Relaxed structures from a DFT study of Ge on Mo's site at the 1/2⟨111⟩ screw dislocation in Mo (Im-3m)

They can include metastable forms and reference structures, such as a clean host or a free molecule. Learned potentials proposed many of the starting structures, and made any amorphous part.

The defect in the dipole's cell (GeMo692), relaxed in PBEsol with the first 510 atoms held:
693
Lattice="26.8772 -24.396 1.3538 26.8772 24.396 -1.3538 0 0 8.1315" pbc="T T T"
Mo 27.551 21.079 -1.038
Mo 14.741 12.197 -0.55
Mo 18.612 9.994 -0.378
Mo 18.611 14.401 -0.379
Mo 18.619 5.584 -0.28
Mo 22.465 7.778 -0.258
Mo 26.304 9.98 -0.275
Mo 22.466 12.197 -0.3
Mo 26.304 14.414 -0.275
Mo 22.464 16.616 -0.258
Mo 30.125 16.645 -0.294
Mo 30.104 3.303 -0.164
Mo 26.291 5.543 -0.197
Mo 26.291 18.851 -0.195
Mo 30.104 21.093 -0.162
Mo 18.591 1.157 -0.052
Mo 9.552 3.385 -0.087
Mo 22.445 3.35 -0.132
Mo 26.25 1.105 -0.048
Mo 26.25 23.29 -0.046
Mo 9.573 7.785 0.066
Mo 33.864 -3.379 0.217
Mo 18.54 -3.298 0.217
Mo 37.721 -1.165 0.218
Mo 14.756 -1.093 0.219
Mo 46.767 -3.369 0.291
Mo 13.46 5.582 0.335
Mo 13.452 9.99 0.295
Mo 42.921 -1.168 0.367
Mo 4.481 -1.073 0.375
Mo 50.574 -1.123 0.409
Mo 46.715 1.072 0.525
Mo 8.275 1.167 0.533
Mo 17.328 7.789 0.514
Mo 17.321 12.197 0.467
Mo 37.745 -9.991 0.606
Mo 37.737 -5.582 0.565
Mo 4.43 3.369 0.609
Mo 21.183 9.991 0.593
Mo 25.027 12.197 0.622
Mo 21.183 14.403 0.593
Mo 28.854 14.42 0.602
Mo 13.476 1.164 0.683
Mo 17.332 3.379 0.684
Mo 28.844 5.531 0.683
Mo 21.181 5.573 0.682
Mo 25.023 7.767 0.661
Mo 25.022 16.627 0.661
Mo 21.18 18.821 0.681
Mo 28.843 18.864 0.685
Mo 41.624 -7.786 0.834
Mo 10.882 -3.336 0.824
Mo 28.804 1.088 0.845
Mo 24.998 3.333 0.777
Mo 8.274 5.585 0.841
Mo 24.997 21.062 0.779
Mo 24.946 -1.106 0.948
Mo 21.143 1.14 0.86
Mo 28.752 -3.35 1.032
Mo 41.644 -3.385 0.987
Mo 32.605 -1.158 0.952
Mo 17.288 -1.068 1.019
Mo 24.905 -18.852 1.096
Mo 45.495 -5.585 1.072
Mo 24.905 -5.544 1.097
Mo 21.092 -3.304 1.065
Mo 12.16 3.405 1.129
Mo 12.16 7.783 1.13
Mo 32.578 -18.811 1.182
Mo 28.732 -16.617 1.158
Mo 24.893 -14.415 1.175
Mo 28.731 -12.198 1.2
Mo 24.893 -9.98 1.175
Mo 21.071 -7.75 1.196
Mo 28.732 -7.779 1.159
Mo 32.578 -5.584 1.18
Mo 49.321 -3.351 1.222
Mo 7.031 -1.067 1.238
Mo 32.585 -14.402 1.279
Mo 32.585 -9.994 1.279
Mo 36.428 -3.385 1.264
Mo 45.468 -1.158 1.301
Mo 16.033 9.992 1.327
Mo 16.033 14.403 1.326
Mo 36.455 -12.198 1.45
Mo 36.449 -7.785 1.418
Mo 13.438 -3.337 1.432
Mo 3.176 1.141 1.397
Mo 49.269 1.088 1.41
Mo 16.046 5.584 1.418
Mo 19.9 7.787 1.502
Mo 23.747 9.985 1.53
Mo 19.897 12.197 1.456
Mo 27.58 12.197 1.513
Mo 23.747 14.409 1.53
Mo 19.899 16.607 1.502
Mo 31.394 18.871 1.538
Mo 40.328 -9.991 1.648
Mo 10.846 1.166 1.581
Mo 6.988 3.379 1.576
Mo 19.891 3.368 1.649
Mo 23.737 5.558 1.61
Mo 27.576 7.757 1.552
Mo 27.576 16.637 1.553
Mo 23.736 18.836 1.611
Mo 40.336 -5.583 1.687
Mo 31.358 1.073 1.729
Mo 16.045 1.166 1.726
Mo 27.551 3.316 1.671
Mo 27.551 21.079 1.672
Mo 27.5 -23.273 1.845
Mo 27.5 -1.123 1.845
Mo 23.697 1.122 1.766
Mo 23.645 -21.079 1.938
Mo 44.204 -7.79 1.866
Mo 23.645 -3.317 1.94
Mo 35.151 -1.167 1.885
Mo 19.838 -1.074 1.882
Mo 10.861 5.582 1.923
Mo 27.46 -18.837 2
Mo 27.46 -5.559 2.001
Mo 31.305 -3.369 1.962
Mo 44.208 -3.379 2.035
Mo 5.78 -3.297 2.04
Mo 40.35 -1.167 2.029
Mo 9.564 -1.092 2.039
Mo 23.621 -16.638 2.058
Mo 31.297 -16.608 2.109
Mo 27.449 -14.409 2.081
Mo 23.616 -12.198 2.098
Mo 27.449 -9.986 2.081
Mo 23.62 -7.758 2.059
Mo 31.297 -7.788 2.109
Mo 19.802 -5.525 2.075
Mo 15.989 -3.308 2.129
Mo 31.3 -12.198 2.155
Mo 35.15 -5.585 2.193
Mo 1.927 -1.089 2.201
Mo 48.02 -1.142 2.214
Mo 14.747 7.785 2.193
Mo 14.741 12.197 2.161
Mo 35.164 -14.403 2.285
Mo 35.163 -9.993 2.284
Mo 51.823 1.105 2.303
Mo 5.729 1.157 2.31
Mo 14.768 3.384 2.347
Mo 18.612 9.994 2.332
Mo 18.611 14.401 2.332
Mo 47.969 3.303 2.419
Mo 18.619 5.584 2.431
Mo 26.304 9.98 2.436
Mo 22.466 12.197 2.411
Mo 26.304 14.414 2.436
Mo 30.125 16.645 2.417
Mo 39.037 -12.198 2.483
Mo 39.036 -7.784 2.481
Mo 39.037 -3.406 2.482
Mo 12.159 -1.109 2.486
Mo 30.104 3.303 2.546
Mo 26.291 5.543 2.514
Mo 22.465 7.778 2.452
Mo 22.464 16.616 2.452
Mo 26.291 18.851 2.515
Mo 30.104 21.093 2.549
Mo 9.552 3.385 2.624
Mo 22.445 3.35 2.579
Mo 26.25 1.105 2.663
Mo 18.591 1.157 2.659
Mo 26.25 23.29 2.665
Mo 26.199 -21.062 2.832
Mo 42.922 -5.586 2.769
Mo 8.331 -3.307 2.838
Mo 26.198 -3.333 2.834
Mo 22.392 -1.089 2.766
Mo 30.053 -1.141 2.751
Mo 9.573 7.785 2.777
Mo 22.353 -18.865 2.926
Mo 30.016 -18.822 2.929
Mo 26.174 -16.628 2.949
Mo 26.174 -7.768 2.95
Mo 30.016 -5.574 2.929
Mo 22.352 -5.531 2.928
Mo 33.864 -3.379 2.928
Mo 18.54 -3.298 2.928
Mo 37.721 -1.165 2.929
Mo 14.756 -1.093 2.93
Mo 30.013 -14.404 3.018
Mo 26.17 -12.198 2.989
Mo 22.342 -9.975 3.01
Mo 30.013 -9.992 3.018
Mo 46.767 -3.369 3.001
Mo 13.46 5.582 3.046
Mo 13.452 9.99 3.005
Mo 33.869 -16.606 3.099
Mo 33.875 -12.198 3.144
Mo 33.869 -7.79 3.097
Mo 42.921 -1.168 3.078
Mo 4.481 -1.073 3.086
Mo 50.574 -1.123 3.12
Mo 46.715 1.072 3.236
Mo 8.275 1.167 3.243
Mo 17.328 7.789 3.224
Mo 17.321 12.197 3.178
Mo 37.745 -14.406 3.317
Mo 37.745 -9.991 3.316
Mo 37.737 -5.582 3.276
Mo 4.43 3.369 3.32
Mo 21.183 9.991 3.303
Mo 25.027 12.197 3.332
Mo 21.183 14.403 3.303
Mo 28.854 14.42 3.313
Mo 13.476 1.164 3.394
Mo 17.332 3.379 3.394
Mo 28.844 5.531 3.393
Mo 21.181 5.573 3.393
Mo 25.023 7.767 3.371
Mo 25.022 16.627 3.372
Mo 21.18 18.821 3.392
Mo 28.844 18.864 3.396
Mo 41.624 -7.786 3.545
Mo 10.882 -3.336 3.535
Mo 24.998 3.333 3.488
Mo 24.997 21.062 3.489
Mo 21.143 1.14 3.571
Mo 28.804 1.088 3.556
Mo 8.274 5.585 3.552
Mo 28.753 -21.045 3.743
Mo 28.752 -3.35 3.743
Mo 41.644 -3.385 3.697
Mo 32.605 -1.158 3.663
Mo 17.288 -1.068 3.73
Mo 24.946 -1.106 3.658
Mo 24.905 -18.852 3.806
Mo 45.495 -5.585 3.782
Mo 24.905 -5.544 3.808
Mo 21.092 -3.304 3.775
Mo 12.16 3.405 3.839
Mo 12.16 7.783 3.84
Mo 32.578 -18.811 3.893
Mo 28.732 -16.617 3.869
Mo 24.893 -14.415 3.885
Mo 28.731 -12.198 3.911
Mo 24.893 -9.98 3.886
Mo 21.071 -7.75 3.906
Mo 28.732 -7.779 3.869
Mo 32.578 -5.584 3.891
Mo 49.321 -3.351 3.932
Mo 7.031 -1.067 3.949
Mo 32.585 -14.402 3.989
Mo 32.585 -9.994 3.989
Mo 36.429 -3.385 3.975
Mo 45.468 -1.158 4.011
Mo 16.033 9.992 4.037
Mo 16.033 14.403 4.036
Mo 36.449 -7.785 4.129
Mo 13.438 -3.337 4.143
Mo 3.176 1.141 4.108
Mo 49.269 1.088 4.12
Mo 16.046 5.584 4.129
Mo 36.455 -12.198 4.161
Mo 19.9 7.787 4.213
Mo 23.747 9.985 4.24
Mo 19.897 12.197 4.166
Mo 27.58 12.197 4.223
Mo 23.747 14.409 4.24
Mo 19.899 16.607 4.212
Mo 31.394 18.871 4.248
Mo 10.846 1.166 4.292
Mo 6.988 3.379 4.286
Mo 23.737 5.558 4.321
Mo 27.576 7.757 4.262
Mo 27.576 16.637 4.264
Mo 23.736 18.836 4.321
Mo 40.328 -9.991 4.359
Mo 40.336 -5.583 4.398
Mo 31.358 1.073 4.439
Mo 16.045 1.166 4.437
Mo 27.551 3.316 4.381
Mo 19.891 3.368 4.359
Mo 27.551 21.079 4.383
Mo 23.697 1.122 4.476
Mo 27.5 -23.273 4.556
Mo 23.645 -21.079 4.649
Mo 44.204 -7.79 4.576
Mo 35.151 -1.167 4.596
Mo 19.838 -1.074 4.593
Mo 27.5 -1.123 4.556
Mo 10.861 5.582 4.634
Mo 27.46 -18.837 4.71
Mo 27.46 -5.559 4.711
Mo 31.305 -3.369 4.673
Mo 44.209 -3.379 4.746
Mo 23.645 -3.317 4.651
Mo 40.351 -1.167 4.739
Mo 9.564 -1.092 4.749
Mo 23.621 -16.638 4.768
Mo 31.297 -16.608 4.82
Mo 27.449 -14.409 4.792
Mo 23.616 -12.198 4.809
Mo 27.449 -9.986 4.792
Mo 23.62 -7.758 4.77
Mo 31.297 -7.788 4.819
Mo 19.802 -5.525 4.785
Mo 5.78 -3.298 4.751
Mo 15.989 -3.308 4.839
Mo 31.3 -12.198 4.865
Mo 35.15 -5.585 4.903
Mo 1.927 -1.089 4.911
Mo 48.02 -1.142 4.924
Mo 14.747 7.785 4.903
Mo 14.741 12.197 4.871
Mo 35.164 -14.403 4.996
Mo 35.163 -9.993 4.995
Mo 51.823 1.105 5.013
Mo 5.729 1.157 5.021
Mo 18.612 9.994 5.043
Mo 18.611 14.401 5.042
Mo 47.969 3.303 5.129
Mo 14.768 3.384 5.058
Mo 18.619 5.584 5.141
Mo 26.304 9.98 5.146
Mo 22.466 12.197 5.121
Mo 26.304 14.414 5.146
Mo 30.125 16.645 5.127
Mo 39.037 -12.198 5.193
Mo 39.036 -7.784 5.192
Mo 39.037 -3.406 5.193
Mo 12.159 -1.109 5.196
Mo 26.291 5.543 5.224
Mo 22.465 7.778 5.163
Mo 22.464 16.616 5.163
Mo 26.291 18.851 5.226
Mo 30.104 3.303 5.257
Mo 9.552 3.385 5.334
Mo 22.445 3.35 5.289
Mo 30.104 21.093 5.259
Mo 26.25 1.105 5.373
Mo 18.591 1.157 5.369
Mo 26.25 23.29 5.375
Mo 26.199 -21.062 5.543
Mo 42.922 -5.586 5.48
Mo 8.331 -3.307 5.549
Mo 26.198 -3.333 5.544
Mo 22.392 -1.089 5.476
Mo 30.053 -1.141 5.462
Mo 9.573 7.785 5.487
Mo 22.353 -18.865 5.636
Mo 30.016 -18.822 5.64
Mo 30.016 -5.574 5.639
Mo 22.352 -5.531 5.639
Mo 33.864 -3.379 5.638
Mo 18.54 -3.298 5.638
Mo 37.721 -1.164 5.639
Mo 14.756 -1.093 5.64
Mo 26.174 -16.628 5.66
Mo 30.013 -14.404 5.729
Mo 26.17 -12.198 5.7
Mo 22.342 -9.975 5.72
Mo 30.013 -9.992 5.729
Mo 26.174 -7.768 5.661
Mo 46.767 -3.369 5.712
Mo 13.452 9.99 5.716
Mo 33.869 -16.606 5.809
Mo 33.869 -7.79 5.808
Mo 42.921 -1.168 5.788
Mo 4.481 -1.073 5.796
Mo 50.574 -1.123 5.83
Mo 13.46 5.582 5.756
Mo 33.875 -12.198 5.854
Mo 46.715 1.072 5.946
Mo 17.328 7.789 5.935
Mo 17.321 12.197 5.888
Mo 37.745 -14.406 6.027
Mo 37.745 -9.991 6.027
Mo 37.737 -5.582 5.986
Mo 8.275 1.167 5.954
Mo 4.43 3.369 6.03
Mo 21.183 9.991 6.014
Mo 25.027 12.197 6.043
Mo 21.183 14.403 6.014
Mo 28.854 14.42 6.024
Mo 13.476 1.164 6.105
Mo 17.332 3.379 6.105
Mo 28.844 5.531 6.104
Mo 21.181 5.573 6.103
Mo 25.023 7.767 6.082
Mo 25.022 16.627 6.083
Mo 21.18 18.821 6.103
Mo 28.844 18.864 6.107
Mo 10.882 -3.336 6.245
Mo 24.998 3.333 6.198
Mo 24.997 21.062 6.2
Mo 41.624 -7.786 6.255
Mo 21.143 1.14 6.281
Mo 28.804 1.088 6.266
Mo 8.274 5.585 6.262
Mo 41.644 -3.385 6.408
Mo 32.605 -1.158 6.374
Mo 17.288 -1.068 6.44
Mo 24.946 -1.106 6.369
Mo 28.753 -21.045 6.454
Mo 24.905 -18.852 6.517
Mo 45.495 -5.585 6.493
Mo 24.905 -5.544 6.518
Mo 28.752 -3.35 6.453
Mo 21.092 -3.304 6.486
Mo 32.578 -18.811 6.603
Mo 28.732 -16.617 6.579
Mo 24.893 -14.415 6.596
Mo 28.731 -12.198 6.621
Mo 24.893 -9.98 6.596
Mo 21.071 -7.75 6.617
Mo 28.732 -7.779 6.58
Mo 32.578 -5.584 6.601
Mo 49.321 -3.351 6.643
Mo 12.16 3.405 6.55
Mo 12.16 7.783 6.551
Mo 32.585 -14.402 6.7
Mo 32.585 -9.994 6.7
Mo 36.428 -3.385 6.685
Mo 45.468 -1.158 6.722
Mo 7.031 -1.067 6.659
Mo 16.033 9.992 6.748
Mo 16.033 14.403 6.747
Mo 36.449 -7.785 6.839
Mo 3.176 1.141 6.819
Mo 49.269 1.088 6.83
Mo 16.046 5.584 6.839
Mo 36.455 -12.198 6.871
Mo 13.438 -3.337 6.854
Mo 19.9 7.787 6.924
Mo 19.897 12.197 6.877
Mo 27.58 12.197 6.934
Mo 19.899 16.607 6.923
Mo 10.846 1.166 7.003
Mo 6.988 3.379 6.997
Mo 23.737 5.558 7.032
Mo 27.576 7.757 6.973
Mo 23.747 9.985 6.951
Mo 23.747 14.409 6.951
Mo 27.576 16.637 6.974
Mo 23.736 18.836 7.032
Mo 31.394 18.871 6.959
Mo 40.328 -9.991 7.069
Mo 40.336 -5.583 7.108
Mo 31.358 1.073 7.149
Mo 16.045 1.166 7.148
Mo 27.551 3.316 7.092
Mo 19.891 3.368 7.07
Mo 23.697 1.122 7.187
Mo 27.5 -23.273 7.266
Mo 44.204 -7.79 7.287
Mo 35.152 -1.167 7.306
Mo 19.838 -1.074 7.304
Mo 27.5 -1.123 7.266
Mo 10.861 5.582 7.345
Mo 23.645 -21.079 7.359
Mo 27.46 -18.837 7.421
Mo 27.46 -5.559 7.421
Mo 31.305 -3.369 7.383
Mo 23.645 -3.317 7.361
Mo 40.351 -1.167 7.449
Mo 23.621 -16.638 7.479
Mo 31.297 -16.608 7.53
Mo 27.449 -14.409 7.502
Mo 23.616 -12.198 7.519
Mo 27.449 -9.986 7.502
Mo 23.62 -7.758 7.48
Mo 31.297 -7.788 7.529
Mo 19.802 -5.525 7.496
Mo 44.209 -3.379 7.457
Mo 5.78 -3.297 7.462
Mo 15.989 -3.308 7.55
Mo 9.564 -1.092 7.46
Mo 31.3 -12.198 7.575
Mo 35.15 -5.585 7.614
Mo 1.927 -1.089 7.622
Mo 48.02 -1.142 7.634
Mo 14.747 7.785 7.614
Mo 35.164 -14.403 7.705
Mo 35.163 -9.993 7.705
Mo 51.823 1.105 7.724
Mo 5.729 1.157 7.732
Mo 47.969 3.303 7.84
Mo 14.768 3.384 7.769
Mo 39.037 -12.198 7.903
Mo 39.036 -7.784 7.902
Mo 39.037 -3.406 7.904
Mo 12.159 -1.109 7.907
Mo 42.922 -5.586 8.191
Mo 22.392 -1.089 8.187
Mo 30.053 -1.141 8.172
Mo 26.199 -21.062 8.253
Mo 22.353 -18.865 8.346
Mo 30.016 -5.574 8.349
Mo 22.352 -5.531 8.349
Mo 8.33 -3.307 8.26
Mo 26.198 -3.333 8.254
Mo 30.016 -18.822 8.35
Mo 26.174 -16.628 8.37
Mo 30.013 -14.404 8.439
Mo 26.17 -12.198 8.41
Mo 22.342 -9.975 8.43
Mo 30.013 -9.992 8.439
Mo 26.174 -7.768 8.371
Mo 33.869 -16.606 8.519
Mo 33.869 -7.79 8.518
Mo 33.875 -12.198 8.564
Mo 37.745 -14.406 8.737
Mo 28.753 -21.045 9.164
Mo 37.743 12.207 -0.6
Mo 33.938 9.976 -0.438
Mo 33.945 14.418 -0.441
Mo 30.125 7.75 -0.294
Mo 30.128 12.197 -0.336
Mo 44.128 5.528 -0.098
Mo 40.314 3.34 0.076
Mo 40.29 7.802 0.128
Mo 40.292 12.167 0.143
Mo 36.49 5.549 0.412
Mo 36.485 9.982 0.36
Mo 36.49 14.41 0.352
Mo 14.707 -5.546 0.491
Mo 32.671 7.75 0.54
Mo 32.671 12.197 0.498
Mo 32.672 16.646 0.54
Mo 28.854 9.975 0.602
Mo 10.887 -7.775 0.75
Mo 36.441 1.092 0.684
Mo 32.658 3.298 0.685
Mo 46.679 5.525 0.718
Mo 42.864 3.31 0.772
Mo 42.854 7.759 0.915
Mo 7.065 -5.527 0.997
Mo 39.037 1.111 1.125
Mo 39.035 5.559 1.129
Mo 21.073 -16.646 1.193
Mo 21.07 -12.198 1.236
Mo 39.025 9.986 1.153
Mo 17.255 -14.42 1.339
Mo 17.251 -9.979 1.343
Mo 17.252 -5.529 1.258
Mo 35.21 7.757 1.345
Mo 35.21 12.199 1.312
Mo 35.217 16.639 1.34
Mo 31.4 9.973 1.45
Mo 13.432 -7.774 1.505
Mo 35.208 3.307 1.487
Mo 31.396 5.524 1.538
Mo 31.402 14.422 1.451
Mo 41.632 1.09 1.569
Mo 45.418 3.297 1.568
Mo 9.613 -5.545 1.764
Mo 41.575 5.559 1.837
Mo 41.59 9.981 1.899
Mo 37.759 7.77 2.116
Mo 37.759 12.198 2.101
Mo 19.802 -14.423 2.162
Mo 19.795 -9.974 2.162
Mo 37.758 3.343 2.177
Mo 15.978 -12.199 2.303
Mo 15.978 -7.762 2.275
Mo 33.952 9.976 2.268
Mo 33.949 14.418 2.267
Mo 44.164 1.068 2.372
Mo 33.949 5.529 2.352
Mo 30.124 7.748 2.415
Mo 30.126 12.199 2.373
Mo 12.159 -9.99 2.483
Mo 12.16 -5.558 2.484
Mo 33.909 1.068 2.593
Mo 44.125 5.529 2.614
Mo 40.316 3.343 2.787
Mo 40.315 7.769 2.851
Mo 22.341 -14.42 3.007
Mo 18.524 -16.644 3.067
Mo 18.523 -12.201 3.111
Mo 18.526 -7.75 3.071
Mo 36.499 5.559 3.129
Mo 36.484 9.982 3.069
Mo 36.497 14.399 3.07
Mo 14.706 -5.543 3.2
Mo 32.674 12.195 3.21
Mo 14.699 -9.997 3.252
Mo 32.674 7.752 3.252
Mo 28.856 9.975 3.313
Mo 32.67 16.646 3.252
Mo 36.442 1.091 3.396
Mo 32.656 3.297 3.396
Mo 46.679 5.525 3.427
Mo 10.886 -7.776 3.458
Mo 42.865 3.307 3.478
Mo 42.864 7.756 3.621
Mo 7.067 -5.529 3.707
Mo 39.04 1.111 3.831
Mo 39.038 5.559 3.838
Mo 39.05 9.986 3.815
Mo 21.073 -16.647 3.905
Mo 21.071 -12.196 3.948
Mo 17.252 -5.529 3.97
Mo 35.218 12.197 4.019
Mo 35.219 16.635 4.047
Mo 17.245 -14.42 4.052
Mo 17.247 -9.979 4.055
Mo 35.22 7.759 4.052
Mo 13.438 -12.198 4.22
Mo 13.434 -7.777 4.218
Mo 35.21 3.31 4.193
Mo 31.396 5.525 4.247
Mo 31.395 9.973 4.158
Mo 31.402 14.421 4.16
Mo 41.633 1.091 4.281
Mo 45.416 3.297 4.28
Mo 9.614 -5.543 4.476
Mo 41.584 5.549 4.555
Mo 41.589 9.981 4.607
Mo 37.784 7.802 4.838
Mo 37.781 12.167 4.824
Mo 19.797 -14.422 4.871
Mo 19.795 -9.973 4.871
Mo 37.76 3.34 4.889
Mo 15.987 -12.197 5.009
Mo 15.98 -7.758 4.982
Mo 33.942 9.976 4.981
Mo 33.946 14.418 4.979
Mo 44.166 1.065 5.082
Mo 33.946 5.529 5.063
Mo 30.124 7.75 5.127
Mo 30.127 12.198 5.085
Mo 12.16 -9.99 5.192
Mo 12.161 -5.558 5.192
Mo 33.909 1.068 5.304
Mo 44.13 5.528 5.322
Mo 40.315 3.34 5.495
Mo 40.331 7.76 5.55
Mo 22.343 -14.42 5.718
Mo 18.526 -16.646 5.779
Mo 18.526 -12.198 5.823
Mo 18.524 -7.751 5.783
Mo 36.491 5.546 5.832
Mo 36.47 9.981 5.776
Mo 36.49 14.411 5.771
Mo 14.707 -5.546 5.912
Mo 32.673 12.196 5.918
Mo 14.707 -9.987 5.969
Mo 32.673 7.751 5.959
Mo 28.852 9.975 6.024
Mo 32.672 16.646 5.961
Mo 36.441 1.093 6.105
Mo 32.657 3.297 6.106
Mo 46.679 5.525 6.139
Mo 10.887 -7.774 6.17
Mo 42.863 3.311 6.192
Mo 42.863 7.757 6.336
Mo 7.067 -5.529 6.419
Mo 39.038 1.111 6.544
Mo 39.036 5.556 6.549
Mo 21.072 -16.645 6.614
Ge 39.037 9.98 6.55
Mo 21.069 -12.198 6.657
Mo 17.254 -5.526 6.679
Mo 35.21 12.198 6.73
Mo 17.259 -14.42 6.759
Mo 17.251 -9.978 6.764
Mo 35.211 7.758 6.762
Mo 35.22 16.633 6.759
Mo 13.453 -12.189 6.921
Mo 13.432 -7.776 6.926
Mo 35.211 3.312 6.905
Mo 31.401 9.973 6.869
Mo 31.401 14.422 6.871
Mo 41.633 1.092 6.991
Mo 45.416 3.297 6.99
Mo 31.395 5.525 6.958
Mo 9.613 -5.545 7.185
Mo 41.583 5.546 7.266
Mo 41.605 9.981 7.323
Mo 37.743 7.76 7.548
Mo 19.795 -14.422 7.583
Mo 19.796 -9.974 7.583
Mo 37.76 3.341 7.6
Mo 15.987 -12.198 7.723
Mo 15.977 -7.764 7.695
Mo 44.164 1.068 7.792
Mo 33.944 5.528 7.775
Mo 12.159 -9.988 7.903
Mo 12.16 -5.557 7.904
Mo 33.908 1.065 8.014
Mo 22.345 -14.42 8.428
Mo 18.524 -16.645 8.492
Mo 18.523 -12.2 8.535
Mo 18.524 -7.751 8.493
Mo 14.706 -9.985 8.681
